Relaxed structures from a DFT study of interstitial F in amorphous In-Ga-Zn oxide (In:Ga:Zn = 3:1:1)

They can include metastable forms and reference structures, such as a clean host or a free molecule. Learned potentials proposed many of the starting structures, and made any amorphous part.

A periodic cell (FGa14In42O98Zn14, charge -1), relaxed in r2SCAN:
169
Lattice="13.0071 0 0 0 13.0071 0 0 0 13.0071" pbc="T T T"
O 11.827 0.725 0.006
O 3.146 5.753 0.022
O 8.155 8.337 0.304
O 3.587 11.215 0.344
O 6.399 10.464 0.384
O 10.351 5.707 0.487
Ga 5.006 5.955 0.511
Ga 1.828 6.891 0.617
Ga 11.639 7.063 0.643
Zn 11.489 10.338 0.625
O 6.934 5.475 0.749
Zn 8.382 10.326 0.707
O 8.93 0.636 0.795
Ga 8.045 2.192 0.861
In 3.212 3.479 0.914
In 12.58 2.386 0.986
O 1.137 3.808 0.98
In 1.799 10.301 0.986
Ga 3.306 0.342 1.22
O 5.38 7.651 1.252
O 1.578 12.603 1.293
O 6.284 2.243 1.494
O 12.066 8.7 1.508
Ga 5.057 10.967 1.475
O 4.49 4.782 2.013
In 7.428 7.275 1.989
O 11.584 11.754 2.1
Zn 10.021 0.009 2.207
O 8.623 3.36 2.25
O 4.71 12.628 2.32
O 11.744 3.668 2.363
In 6.553 4.188 2.373
In 10.083 4.984 2.436
O 1.814 6.71 2.44
O 8.878 11.213 2.386
O 3.416 1.931 2.544
O 11.922 6.409 2.643
In 0.446 4.999 2.845
O 1.129 10.086 2.901
O 4.42 10.058 2.923
O 0.295 1.547 3.05
O 9.12 6.726 3.031
In 0.418 12.188 3.15
Ga 12.311 8.131 3.248
In 5.505 1.391 3.261
In 3.525 5.899 3.492
O 6.402 6.021 3.487
O 7.477 8.968 3.525
Zn 10.553 10.906 3.558
O 10.322 1.125 3.783
Ga 2.033 1.678 3.787
O 2.131 4.267 3.801
In 7.603 11.276 4.03
O 2.209 12.839 4.015
O 7.271 0.422 4.07
In 11.831 2.643 4.234
In 5.51 8.738 4.216
Zn 2.158 8.989 4.171
O 10.987 9.14 4.157
In 8.629 2.372 4.252
O 6.545 3.145 4.275
In 3.933 11.701 4.355
O 9.957 4.074 4.476
O 3.682 7.772 4.482
In 9.199 8.088 4.578
O 0.363 8.11 4.813
O 12.22 11.724 4.842
O 12.6 4.576 4.985
O 4.758 0.596 5.143
O 5.844 10.698 5.134
O 9.343 11.519 5.155
In 6.318 5.148 5.345
O 4.229 5.229 5.375
O 2.78 10.361 5.398
Zn 10.809 12.999 5.475
O 1.942 2.139 5.567
Ga 10.928 5.132 5.67
In 12.441 9.899 5.742
O 10.472 6.904 5.79
In 2.116 4.302 5.915
O 6.125 7.409 5.925
O 11.837 1.709 6.095
In 6.819 0.775 6.169
O 8.691 1.704 6.252
O 8.621 8.996 6.446
O 1.99 6.321 6.549
In 3.978 7.01 6.615
In 3.593 1.353 6.748
Ga 0.576 7.381 6.779
O 7.065 4.36 7.032
Zn 5.555 10.691 7.098
Zn 0.399 1.919 7.175
Ga 7.301 7.932 7.232
O 0.754 9.139 7.196
In 9.132 11.134 7.232
O 3.572 3.484 7.316
O 10.5 4.431 7.333
O 11.045 9.979 7.296
In 2.46 10.393 7.428
O 7.08 12.08 7.396
O 10.579 12.745 7.512
O 5.556 1.624 7.645
In 10.314 1.928 7.637
O 0.836 3.907 7.613
O 4.081 11.948 7.646
In 10.335 7.942 7.678
O 3.796 8.802 7.768
O 12.284 6.805 8.004
O 8.492 6.841 8.09
O 0.96 11.715 8.111
O 2.012 1.356 8.208
Zn 12.017 11.582 8.246
In 5.425 3.899 8.304
O 4.991 6.133 8.324
O 6.38 9.194 8.258
In 12.155 4.576 8.6
In 8.513 4.82 8.56
O 12.09 2.349 8.886
In 2.261 3.274 9.048
In 5.629 12.969 8.978
O 9.357 2.992 9.127
O 8.864 10.744 9.277
In 4.848 7.905 9.422
In 1.975 12.776 9.575
O 10.363 8.376 9.738
Ga 7.256 10.069 9.701
O 6.929 4.038 9.79
O 4.149 3.373 9.962
O 11.938 11.162 10.134
O 6.024 11.303 10.162
O 3.883 0.182 10.315
O 3.049 7.104 10.253
In 12.157 7.43 10.384
O 6.435 1.221 10.455
In 8.269 2.02 10.525
O 11.859 5.394 10.47
O 0.744 8.675 10.53
Zn 10.27 10.314 10.534
O 2.277 10.759 10.649
O 1.718 4.352 10.708
O 9.932 0.761 10.782
In 11.846 1.597 10.836
O 7.328 8.58 10.759
O 8.89 5.633 10.927
Ga 0.412 10.451 10.86
O 0.676 0.571 10.96
In 3.658 5.23 11.01
Ga 2.562 8.648 11.132
O 4.456 9.21 11.143
In 4.365 11.395 11.416
In 4.755 1.889 11.513
In 9.119 7.637 11.475
O 5.522 6.431 11.643
In 7.027 4.827 11.709
Zn 10.396 4.686 11.831
Zn 0.305 4.641 11.949
O 11.833 3.311 12.131
O 11.068 8.019 12.14
O 8.242 3.133 12.302
O 4.897 3.874 12.435
Zn 10.006 12.802 12.421
In 6.058 8.548 12.457
O 9.922 10.841 12.491
F 5.27 0.02 12.635
O 0.196 10.797 12.68
Zn 0.491 12.787 12.7
O 3.166 1.622 12.899
O 0.228 6.378 12.883
O 2.3 8.549 12.985

A periodic cell (FGa14In42O98Zn14, charge -1), relaxed in HSE06:
169
Lattice="13.0071 0 0 0 13.0071 0 0 0 13.0071" pbc="T T T"
O 11.865 0.765 0.028
O 2.265 8.459 0.026
O 3.164 5.74 0.064
O 8.174 8.328 0.3
O 3.615 11.023 0.268
O 6.432 10.45 0.392
O 10.362 5.71 0.516
Ga 5.034 5.971 0.545
Ga 11.642 7.057 0.638
Zn 11.522 10.336 0.624
Ga 1.807 6.811 0.689
Zn 8.4 10.327 0.705
O 8.948 0.651 0.799
O 6.942 5.459 0.762
Ga 8.046 2.194 0.866
In 3.22 3.506 0.929
In 12.588 2.426 0.992
In 1.829 10.277 0.968
O 1.155 3.804 1.075
Ga 3.26 0.449 1.301
O 5.42 7.664 1.256
O 1.617 12.588 1.26
Ga 5.06 11.014 1.413
O 6.296 2.232 1.52
O 12.035 8.677 1.528
O 4.502 4.797 2.041
In 7.459 7.27 1.982
O 11.597 11.756 2.095
Zn 10.021 0.01 2.22
O 8.626 3.356 2.253
O 4.685 12.666 2.262
O 11.725 3.653 2.386
In 6.563 4.176 2.379
O 8.887 11.218 2.401
In 10.079 4.983 2.452
O 1.793 6.668 2.496
O 3.403 1.969 2.585
O 11.926 6.38 2.67
In 0.426 4.968 2.91
O 1.171 10.112 2.871
O 4.489 10.13 2.912
O 9.149 6.746 3.024
O 0.289 1.547 3.08
In 0.433 12.179 3.128
In 5.514 1.386 3.274
Ga 12.261 8.094 3.267
In 3.502 5.884 3.51
O 6.485 5.985 3.486
O 7.485 8.961 3.525
Zn 10.562 10.893 3.548
O 10.305 1.123 3.8
Ga 2.015 1.689 3.824
O 2.116 4.273 3.869
In 7.62 11.277 4.039
O 2.217 12.845 3.977
O 7.258 0.407 4.087
In 11.804 2.625 4.245
In 5.516 8.778 4.19
Zn 2.149 9.005 4.171
O 10.959 9.126 4.164
In 8.617 2.372 4.26
O 6.544 3.13 4.273
In 3.943 11.714 4.332
O 3.703 7.786 4.434
O 9.923 4.073 4.484
In 9.172 8.083 4.589
O 0.346 8.138 4.805
O 12.221 11.705 4.815
O 12.55 4.546 5.003
O 4.746 0.595 5.133
O 5.873 10.709 5.13
O 9.343 11.504 5.172
In 6.314 5.155 5.332
O 4.239 5.252 5.371
O 2.83 10.364 5.383
Zn 10.813 12.981 5.479
O 1.959 2.14 5.599
Ga 10.89 5.13 5.672
In 12.403 9.893 5.733
O 10.445 6.901 5.792
O 6.124 7.434 5.885
In 2.152 4.316 5.958
O 11.824 1.71 6.111
In 6.825 0.77 6.179
O 8.691 1.691 6.244
O 1.996 6.353 6.521
O 8.603 8.98 6.462
In 3.985 7.053 6.564
In 3.61 1.357 6.759
Ga 0.595 7.42 6.788
O 7.044 4.358 7.007
Zn 5.576 10.732 7.086
Zn 0.404 1.956 7.167
Ga 7.266 7.919 7.235
O 0.752 9.183 7.167
In 9.13 11.124 7.242
O 3.593 3.499 7.325
O 11.027 9.959 7.288
O 10.48 4.483 7.36
In 2.455 10.445 7.397
O 7.09 12.093 7.412
O 10.579 12.724 7.52
O 5.558 1.615 7.635
In 10.305 1.882 7.647
O 0.859 3.944 7.644
O 4.086 11.967 7.623
In 10.299 7.934 7.668
O 3.713 8.791 7.763
O 12.294 6.847 8
O 0.963 11.794 8.016
O 8.468 6.827 8.079
O 2.02 1.404 8.207
O 5.042 6.193 8.244
Zn 12.043 11.554 8.233
In 5.43 3.947 8.303
O 6.344 9.184 8.254
In 8.498 4.802 8.511
In 12.15 4.598 8.576
O 12.052 2.396 8.887
In 5.612 12.985 8.99
O 9.265 2.941 9.057
In 2.289 3.294 9.059
O 8.828 10.742 9.283
In 4.772 7.904 9.37
In 1.929 12.833 9.548
O 10.349 8.37 9.724
Ga 7.213 10.071 9.694
O 6.926 4.116 9.783
O 4.186 3.369 9.946
O 11.986 11.049 10.099
O 5.929 11.267 10.126
O 3.062 6.933 10.242
O 3.866 0.233 10.28
In 12.158 7.474 10.334
O 11.918 5.431 10.442
O 6.442 1.219 10.462
In 8.272 2.009 10.534
O 0.827 8.641 10.55
Zn 10.264 10.336 10.521
O 2.234 10.95 10.561
O 9.957 0.796 10.8
In 11.852 1.652 10.843
O 1.777 4.243 10.789
O 7.327 8.614 10.785
O 0.632 0.598 10.94
Ga 0.479 10.426 10.859
O 8.912 5.655 10.963
In 3.709 5.136 11.081
O 4.36 9.13 11.107
Ga 2.571 8.382 11.219
In 4.243 11.376 11.336
In 4.746 1.86 11.516
In 9.123 7.657 11.475
In 7.059 4.848 11.715
O 5.531 6.412 11.694
Zn 10.431 4.741 11.839
Zn 0.303 4.669 11.893
O 11.839 3.344 12.132
O 11.094 7.989 12.111
O 8.201 3.117 12.295
O 4.892 3.831 12.449
Zn 10.04 12.827 12.437
In 6.05 8.565 12.455
O 9.951 10.856 12.49
F 5.205 12.958 12.587
O 0.233 10.78 12.672
Zn 0.5 12.787 12.679
O 3.173 1.656 12.928
O 0.227 6.337 12.922
